Relaxed surfaces of RuP4 (P41212)

Miller indices refer to the conventional cell with roughly a = 4.7 Å, c = 14.1 Å. A slab's termination, or an adsorbate's site, needn't be the most stable one. Unless it was free, the lattice is the bulk crystal's, which may come from another functional.

A (112) slab (64 P and 16 Ru atoms), relaxed in r2SCAN:
80
Lattice="6.6505 0 0 0 15.5237 0 0 0 25.8529" pbc="T T F"
P 6.364 5.374 7.125
P 4.544 6.494 7.438
P 1.057 2.346 7.627
P 2.851 5.176 7.753
P 5.439 15.282 7.883
P 0.541 12.787 7.981
Ru 3.263 3.028 8.085
P 5.778 3.483 8.098
P 5.62 9.752 8.307
P 3.558 12.631 8.496
Ru 1.26 6.547 8.593
P 3.644 0.662 8.687
Ru 2.091 14.333 8.674
Ru 3.379 10.433 8.839
P 0.513 0.649 8.93
P 0.882 10.862 8.917
P 5.467 13.443 9.126
P 2.821 8.086 9.427
P 6.311 8.093 9.618
P 4.576 6.784 9.652
P 3.042 3.853 10.21
P 6.111 3.726 10.297
P 1.212 5.037 10.255
P 4.293 0.983 10.773
P 3.852 11.262 10.906
P 2.086 13.996 10.874
Ru 6.613 1.539 11.071
P 0.284 11.161 11.059
P 2.352 2.073 11.313
Ru 4.575 5.231 11.406
Ru 5.391 12.971 11.44
P 2.346 8.374 11.521
P 0.265 14.801 11.742
Ru 0.009 8.94 11.793
P 3.854 14.711 11.946
P 2.068 12.007 11.982
P 4.293 9.463 12.059
P 6.143 6.691 12.428
P 1.231 5.367 12.546
P 3.027 6.575 12.621
P 6.353 2.464 13.232
P 4.557 3.673 13.307
P 2.818 2.349 13.425
P 0.968 15.1 13.794
P 0.529 9.852 13.907
P 5.393 12.557 13.87
Ru 3.335 0.1 14.06
P 3.59 9.763 14.111
P 5.671 0.666 14.332
Ru 1.25 3.809 14.447
Ru 2.066 11.593 14.413
P 5.677 6.967 14.54
Ru 3.287 7.501 14.782
P 3.609 13.403 14.794
P 0.526 13.302 14.947
P 5.411 10.568 14.979
P 0.968 8.057 15.08
P 4.537 4.003 15.598
P 6.367 5.187 15.643
P 2.785 5.314 15.556
P 2.986 0.947 16.235
P 1.251 2.256 16.201
P 6.146 0.954 16.426
P 2.142 11.12 16.727
P 3.838 8.391 16.922
P 4.208 13.702 16.936
Ru 0.054 14.13 17.014
P 0.318 8.378 17.166
Ru 5.416 10.23 17.179
Ru 4.585 2.493 17.26
P 0.233 11.933 17.357
P 2.294 14.811 17.546
P 2.453 5.557 17.755
Ru 6.588 6.012 17.768
P 3.866 11.777 17.871
P 2.113 9.281 17.97
P 6.176 3.864 18.1
P 4.383 6.694 18.226
P 1.219 2.546 18.415
P 3.039 3.666 18.728

A (100) slab (48 P and 12 Ru atoms), relaxed in r2SCAN:
60
Lattice="4.7026 0 0 0 14.027 0 0 0 27.9483" pbc="T T F"
P 0.334 4.71 7.304
Ru 1.313 10.837 7.551
P 1.842 3.202 7.839
P 4.378 9.102 7.88
P 2.576 12.723 7.924
P 0.446 1.604 8.044
P 1.481 6.381 8.224
P 4.699 12.313 8.711
Ru 3.784 3.462 8.955
P 2.682 9.914 9.024
P 0.129 7.62 9.529
Ru 1.377 13.967 9.512
P 2.527 5.315 9.832
P 2.896 1.695 10.238
P 3.942 11.149 10.391
P 1.758 8.7 10.598
P 0.837 4.13 10.662
P 2.182 12.289 11.055
P 4.485 0.631 11.239
Ru 3.224 7.036 11.301
Ru 0.889 10.518 11.925
P 2.184 2.874 11.984
P 4.563 5.26 12.215
P 4.14 8.767 12.635
P 3.138 13.421 12.632
P 0.578 1.762 12.949
P 1.576 6.393 12.973
P 0.164 12.276 13.383
P 2.567 9.899 13.607
Ru 3.832 3.496 13.678
Ru 1.481 0.011 14.271
P 0.216 7.635 14.341
P 2.516 5.257 14.565
P 2.93 1.745 14.999
P 3.927 11.141 14.975
P 0.786 4.113 15.316
P 1.789 8.767 15.313
P 2.212 12.273 15.734
P 4.536 0.633 15.964
Ru 3.24 7.015 16.023
Ru 0.873 10.498 16.647
P 2.133 2.876 16.709
P 4.533 5.245 16.893
P 3.188 13.404 17.286
P 4.11 8.834 17.351
P 1.591 6.385 17.557
P 0.544 1.812 17.71
P 0.176 12.219 18.116
Ru 3.728 3.567 18.436
P 2.48 9.914 18.42
P 0.331 7.62 18.924
Ru 1.432 0.045 18.993
P 2.347 5.22 19.237
P 3.832 11.153 19.724
P 2.798 1.903 19.904
P 0.225 4.811 20.024
P 4.193 0.305 20.109
P 2.027 8.432 20.068
Ru 3.664 6.697 20.397
P 2.685 12.824 20.644

A (102) slab (48 P and 12 Ru atoms), relaxed in r2SCAN:
60
Lattice="4.7026 0 0 0 16.8883 0 0 0 25.7634" pbc="T T F"
P 0.825 16.268 7.483
P 4.645 8.703 7.623
P 1.865 1.357 7.715
P 4.325 4.763 7.802
P 2.217 14.449 7.832
Ru 1.046 6.685 8.375
P 2.447 8.604 8.413
Ru 1.169 10.711 8.408
P 0.656 12.995 8.363
P 0.164 2.645 8.682
P 2.661 5.113 9.19
P 4.464 16.311 9.386
Ru 3.78 14.014 9.663
Ru 3.139 1.437 9.758
P 2.804 11.835 9.771
P 1.758 3.275 10.08
P 4.43 10.397 10.055
P 0.214 7.235 10.4
P 3.123 8.595 10.455
P 1.48 16.839 10.71
P 3.931 5.396 11.086
P 0.754 13.659 11.44
P 2.469 15.035 11.427
P 4.104 2.134 11.792
P 2.121 11.89 11.87
Ru 0.865 4.008 12.141
Ru 1.467 8.203 12.132
P 0.556 10.404 12.068
P 2.204 5.947 12.349
P 0.158 0.222 12.563
P 2.509 2.556 13.201
P 4.555 13.72 13.414
Ru 3.819 11.463 13.632
Ru 3.217 15.658 13.622
P 2.907 9.262 13.696
P 4.473 7.776 13.893
P 1.753 0.644 13.972
P 0.117 4.631 14.336
P 3.105 6.007 14.324
P 1.58 14.27 14.677
P 3.831 2.827 15.054
P 0.771 11.071 15.308
P 2.565 12.431 15.363
P 2.078 9.269 15.708
P 4.109 16.391 15.684
Ru 0.788 1.34 16.006
P 0.452 7.831 15.992
Ru 1.429 5.652 16.101
P 2.113 3.356 16.377
P 0.309 14.553 16.574
P 2.516 0.133 17.081
P 3.007 6.672 17.4
Ru 3.52 8.955 17.356
P 0.096 11.062 17.351
Ru 3.398 12.981 17.389
P 4.568 5.217 17.932
P 4.217 1.421 18.048
P 1.974 14.903 17.961
P 2.294 10.963 18.141
P 3.176 3.398 18.28

A (210) slab (80 P and 20 Ru atoms), relaxed in r2SCAN:
100
Lattice="10.5153 0 0 0 14.027 0 0 0 25.1631" pbc="T T F"
P 9.541 5.082 7.355
P 9.737 1.719 7.496
P 1.382 9.229 7.791
P 3.249 0.249 7.95
P 2.36 5.125 7.886
P 8.498 3.366 8.145
Ru 0.576 3.503 8.231
P 4.224 4.006 8.184
P 6.581 6.79 8.194
Ru 5.497 13.937 8.404
P 1.817 12.392 8.546
Ru 8.868 6.917 8.671
P 7.88 13.235 8.758
P 2.131 1.87 8.893
P 6.637 10.017 9.006
Ru 3.055 10.502 9.008
P 0.398 10.759 8.962
P 4.771 8.888 9.066
P 5.785 5.117 9.248
P 0.683 7.647 9.187
P 9.616 0.516 9.336
P 4.633 12.203 9.612
P 2.566 6.412 9.668
P 5.614 1.681 9.828
P 8.266 8.87 9.92
P 3.73 2.875 10.001
Ru 7.236 3.464 10.111
P 8.773 5.285 10.179
Ru 1.557 14.021 10.198
P 0.15 4.199 10.281
Ru 4.961 7.029 10.465
P 6.139 11.155 10.834
P 7.993 12.305 10.761
Ru 9.672 10.506 10.9
P 8.555 1.685 10.959
P 0.631 8.679 11.143
P 2.527 9.813 11.064
P 3.663 13.388 11.139
P 1.647 5.345 11.391
P 7.112 7.683 11.377
P 0.521 12.3 11.59
P 5.508 0.574 11.699
P 1.46 1.752 11.897
P 10.07 2.854 12.013
P 8.911 6.428 12.037
P 4.121 8.734 12.018
P 4.673 5.261 12.128
Ru 3.019 3.52 12.154
P 6.497 4.113 12.322
Ru 7.776 14.014 12.404
Ru 0.636 7.001 12.759
P 1.915 11.127 12.841
Ru 5.393 10.533 13.009
P 3.739 12.275 13.035
P 4.291 1.721 13.145
P 10.016 13.441 13.126
P 8.858 9.867 13.15
P 6.952 8.766 13.266
P 2.904 7.587 13.464
P 7.891 5.286 13.573
P 1.301 0.669 13.786
P 6.766 12.358 13.772
P 7.782 1.666 14.02
P 4.749 6.374 14.025
P 5.886 2.8 14.099
P 10.373 8.699 14.204
Ru 9.256 3.493 14.263
P 2.273 4.141 14.329
P 0.419 5.292 14.402
Ru 3.451 0.016 14.698
P 8.262 11.213 14.882
Ru 6.856 7.007 14.965
P 10.155 12.299 14.984
Ru 1.176 10.477 15.052
P 0.146 1.856 15.243
P 4.682 9.889 15.162
P 2.798 8.694 15.335
P 5.847 13.426 15.495
P 3.78 5.19 15.551
P 9.312 7.53 15.827
P 2.627 12.13 15.915
P 7.729 0.633 15.976
P 3.641 1.875 16.097
P 1.775 3.004 16.157
Ru 5.357 3.488 16.155
P 8.014 3.746 16.201
P 6.281 8.883 16.27
P 0.533 6.222 16.406
Ru 10.06 13.931 16.493
P 6.596 5.378 16.617
Ru 2.915 6.923 16.759
Ru 7.836 10.516 16.932
P 10.43 10.379 17.018
P 4.188 11.02 16.979
P 1.832 13.803 16.969
P 5.163 7.262 17.213
P 6.052 12.138 17.277
P 7.03 2.215 17.372
P 9.19 8.732 17.667
P 9.386 12.096 17.808

A (113) slab (64 P and 16 Ru atoms), relaxed in r2SCAN with the first 36 atoms held:
80
Lattice="6.6505 0 0 3.3252 17.2125 0 0 0 24.6873" pbc="T T F"
P 2.084 0.072 10.271
Ru 3.325 12.157 10.359
P 4.566 8.517 10.499
P 3.035 5.517 10.629
P 2.816 9.838 10.603
P 4.296 2.563 10.677
P 7.621 12.656 10.729
Ru 8.723 16.216 10.703
P 6.141 5.381 10.802
P 6.361 9.702 10.776
P 7.892 6.703 10.907
Ru 6.65 3.062 11.046
P 5.409 15.147 11.134
P 0.29 0.723 11.301
P 2.354 3.575 11.397
P 3.835 0.604 11.486
Ru 4.578 6.646 12.058
P 3.835 12.688 12.63
P 2.354 9.717 12.719
P 6.94 12.569 12.815
P 8.735 15.357 12.981
Ru 6.65 10.23 13.069
P 7.892 6.589 13.209
P 6.361 3.59 13.339
P 6.141 7.911 13.313
P 0.971 0.636 13.387
P 4.296 10.729 13.438
Ru 5.398 14.289 13.413
P 2.816 3.454 13.512
P 3.035 7.775 13.486
P 4.566 4.775 13.616
Ru 3.325 1.135 13.756
P 8.735 13.22 13.844
P 6.94 16.009 14.01
P 5.68 1.648 14.107
P 3.835 15.89 14.195
P 8.973 13.636 7.153
P 3.875 16.648 7.263
P 5.452 1.92 7.608
Ru 6.766 14.194 7.693
P 6.906 16.433 7.694
P 1.053 4.521 7.846
P 6.378 7.497 7.792
P 3.129 11.742 7.855
P 6.357 11.879 7.9
P 4.255 14.603 7.878
P 8.02 10.557 8.125
Ru 2.102 0.841 8.2
P 4.612 8.604 8.281
Ru 3.265 5.108 8.404
P 2.885 7.297 8.359
P 8.798 17.102 8.507
P 3.656 2.668 8.56
P 5.797 5.529 8.577
P 0.54 2.594 8.783
Ru 7.946 8.597 9.367
P 7.187 14.625 9.899
P 5.656 11.639 9.961
P 3.633 14.489 10.038
Ru 1.282 4.746 14.726
P 7.189 10.707 15.337
P 5.777 7.758 15.54
P 3.655 10.657 15.564
P 5.477 13.446 15.622
Ru 3.277 8.187 15.704
P 2.837 6.007 15.752
P 4.598 4.674 15.895
Ru 8.757 12.5 15.928
P 2.91 1.655 15.963
P 7.548 15.974 16.19
P 6.204 1.681 16.25
P 6.397 5.779 16.33
P 7.692 8.78 16.296
P 3.566 14.17 16.377
Ru 3.389 16.391 16.378
P 1.289 3.047 16.452
P 5.452 11.41 16.514
P 7.207 13.928 16.846
P 5.646 16.985 16.999
Ru 4.457 2.803 17.108

A (113) slab (128 P and 32 Ru atoms), relaxed in r2SCAN:
160
Lattice="6.6505 0 0 0 34.4251 0 0 0 25.2593" pbc="T T F"
Ru 4.423 6.625 7.622
P 2.328 9.631 7.665
P 5.61 26.997 7.695
P 3.882 12.703 7.832
P 0.527 30.027 7.877
P 2.121 15.202 8.128
P 5.408 32.487 8.182
P 1.32 6.38 8.267
Ru 0.07 10.233 8.287
P 0.238 12.462 8.313
P 3.044 20.893 8.345
Ru 3.408 27.551 8.265
P 3.541 29.791 8.311
P 1.023 0.687 8.384
P 6.382 3.723 8.375
P 6.211 7.734 8.417
P 4.235 10.648 8.448
P 4.37 17.844 8.357
P 6.444 25.097 8.38
P 0.888 27.96 8.435
P 3.024 25.221 8.451
P 4.705 23.927 8.741
P 2.907 7.795 8.776
Ru 5.424 14.127 8.754
Ru 2.073 31.415 8.84
P 4.58 4.787 8.866
Ru 6.562 18.46 8.934
P 6.186 20.651 8.934
P 1.271 21.943 8.92
Ru 3.237 1.287 8.979
P 2.815 3.464 8.969
P 2.456 18.89 9.042
P 5.751 1.723 9.08
P 2.151 13.174 9.058
P 0.32 15.983 9.056
P 5.438 30.462 9.108
P 3.622 33.246 9.141
P 3.851 15.91 9.304
P 0.493 33.19 9.344
Ru 1.27 4.71 10.016
Ru 4.612 21.95 9.959
P 0.538 10.727 10.464
P 2.281 24.963 10.498
P 3.834 27.964 10.473
P 5.723 7.789 10.554
P 3.623 10.605 10.608
P 0.257 27.836 10.586
P 5.418 13.433 10.873
Ru 6.617 25.484 10.89
P 2.063 30.669 10.931
Ru 3.328 8.309 10.987
P 3.011 1.698 11.21
P 4.556 4.69 11.158
P 0.965 15.932 11.166
P 2.786 18.73 11.234
P 6.345 18.881 11.169
P 1.242 21.805 11.155
P 6.165 23.169 11.226
P 4.275 33.171 11.244
P 6.1 1.545 11.274
P 2.805 6.003 11.252
P 1 8.77 11.315
Ru 2.079 12.33 11.259
P 4.23 25.968 11.28
Ru 5.363 29.56 11.32
P 6.358 5.861 11.417
P 3.002 23.051 11.373
P 1.187 2.852 11.497
P 4.521 20.04 11.463
Ru 3.288 16.417 11.563
Ru 6.59 33.658 11.613
P 5.406 11.288 11.654
P 2.041 28.499 11.652
P 3.598 14.085 11.869
P 5.67 16.906 11.887
P 0.236 31.313 11.904
P 2.33 34.149 11.93
P 0.543 13.962 12.031
P 3.832 31.195 12.137
Ru 4.555 2.807 12.637
Ru 1.229 19.989 12.623
P 0.507 26.026 13.123
P 3.868 8.834 13.229
P 5.655 23.072 13.33
P 2.345 5.89 13.372
P 0.272 8.71 13.391
P 3.561 25.908 13.355
P 2.081 11.507 13.606
Ru 3.265 23.563 13.646
P 5.366 28.722 13.608
Ru 6.613 6.379 13.696
P 1.196 2.756 13.796
P 3.033 16.935 13.842
P 4.512 19.944 13.762
P 4.325 14.025 13.944
Ru 2.038 27.661 13.94
P 6.327 34.17 13.886
P 6.111 4.066 14.025
Ru 5.404 10.466 14.001
P 6.131 16.793 14.007
P 6.336 21.098 14.049
P 2.775 21.251 13.986
P 0.95 24.05 14.015
P 0.904 31.253 13.98
P 2.84 34.052 14.033
P 4.567 0.991 14.105
P 3.02 3.914 14.091
P 4.29 6.864 14.093
P 1.231 18.105 14.102
Ru 0.003 14.487 14.273
P 5.388 26.552 14.329
P 2.093 9.363 14.386
Ru 3.292 31.737 14.369
P 0.298 12.191 14.651
P 2.398 15.007 14.705
P 3.582 29.384 14.673
P 3.863 12.068 14.795
P 0.509 29.257 14.786
P 5.606 32.258 14.761
Ru 4.595 18.086 15.244
Ru 1.287 0.846 15.3
P 3.819 24.031 15.916
P 0.525 6.886 15.955
P 0.297 23.975 16.119
P 5.781 3.906 16.217
P 3.646 6.813 16.203
P 5.477 9.622 16.201
P 2.426 21.073 16.179
P 2.113 26.759 16.151
P 4.597 0.853 16.339
P 2.861 2.145 16.326
Ru 3.237 4.335 16.326
P 6.14 19.332 16.291
Ru 6.563 21.509 16.281
P 1.255 18.009 16.393
Ru 5.399 25.806 16.419
Ru 2.099 8.669 16.505
P 6.232 15.001 16.484
P 1.379 33.294 16.519
P 0.91 12.147 16.811
P 2.886 15.062 16.843
P 4.213 29.261 16.825
P 6.349 32 16.808
P 6.369 1.903 16.914
P 1.045 4.952 16.902
P 3.563 10.334 16.947
P 3.057 19.073 16.885
P 4.349 22.109 16.875
P 0.216 27.43 16.949
P 3.119 32.124 16.879
Ru 3.395 12.563 16.972
P 4.645 16.416 16.992
Ru 0.083 29.67 16.995
P 5.446 7.594 17.131
P 2.083 24.734 17.077
P 0.557 10.093 17.427
P 3.852 27.194 17.382
P 5.654 13.165 17.595
Ru 1.098 16.171 17.638
P 2.285 30.224 17.565
